Relaxed point defects in Hg4BeSe5 (I-4)

Each is one defect in a periodic cell, named by the atoms that it adds and removes. Nearby atoms may have rearranged, and its site needn't be the most stable one. Unless it was free, the lattice is the bulk crystal's, which may come from another functional.

One interstitial Al atom (AlBe7Hg28Se35), relaxed in r2SCAN+rVV10 with the lattice free:
71
Lattice="0.0065 -9.4367 -0.1193 9.3369 -0.0077 0.021 -13.9467 -13.8758 20.7221" pbc="T T T"
Be 0.035 -9.39 -0.121
Hg 7.335 -5.472 0.12
Hg 5.647 -1.861 0.274
Se 1.721 -8.596 1.143
Se 7.735 -10.12 1.235
Se 0.053 -4.622 1.481
Se 5.391 -6.388 1.65
Se 3.806 -2.998 1.736
Hg 2.713 -10.323 2.898
Hg 0.977 -6.709 2.866
Be 4.653 -4.697 2.941
Hg 6.687 -8.355 2.952
Hg -0.892 -2.651 3.002
Se 2.985 -5.5 4.203
Se 6.363 -3.928 4.18
Se 4.703 -9.404 4.375
Se 0.825 -11.09 4.614
Se -0.743 -7.676 4.641
Hg -3.764 -11.485 5.736
Hg 1.975 -13.221 5.823
Be 0.011 -9.408 5.857
Hg 3.732 -7.433 5.872
Hg -1.955 -5.627 5.921
Se -1.707 -10.255 7.029
Se 1.699 -8.667 7.137
Se 0.009 -14.153 7.336
Se 3.877 -12.456 7.546
Se -3.886 -6.386 7.597
Hg -0.911 -12.097 8.742
Hg -2.843 -8.586 8.709
Be -4.671 -14.143 8.755
Hg 1.01 -6.753 8.85
Hg 2.651 -10.45 8.854
Se -6.334 -14.952 10.011
Se -2.977 -13.337 10.012
Se -4.712 -9.477 10.355
Se -0.804 -7.957 10.398
Se 0.762 -11.188 10.601
Hg -1.944 -15.324 11.366
Hg -5.495 -16.853 11.684
Hg -7.395 -13.263 11.775
Hg -3.706 -11.502 11.778
Be -0.016 -9.479 11.828
Se -7.642 -18.065 12.967
Se 0.02 -14.583 13.058
Se -1.718 -10.187 13.116
Se -3.779 -15.73 13.328
Se -5.548 -12.39 13.489
Al -8.292 -16.25 14.394
Be -4.783 -14.175 14.609
Hg -2.537 -17.681 14.697
Hg -0.919 -12.009 14.754
Hg -6.419 -10.288 14.883
Se -6.418 -15.299 15.666
Hg -8.507 -13.598 15.928
Se -3.192 -13.235 15.916
Se -4.518 -18.575 16.207
Se -9.884 -16.72 16.211
Se -8.405 -19.887 16.517
Hg -3.593 -20.668 17.512
Be -9.163 -18.267 17.713
Hg -11.19 -14.546 17.693
Hg -5.477 -16.718 17.893
Hg -7.422 -21.577 18.217
Se -10.936 -19.233 18.805
Se -7.629 -17.56 19.141
Se -9.249 -13.831 19.317
Se -3.755 -15.48 19.423
Se -5.221 -21.431 19.512
Hg -10.292 -21.163 20.525
Hg -11.951 -17.622 20.619
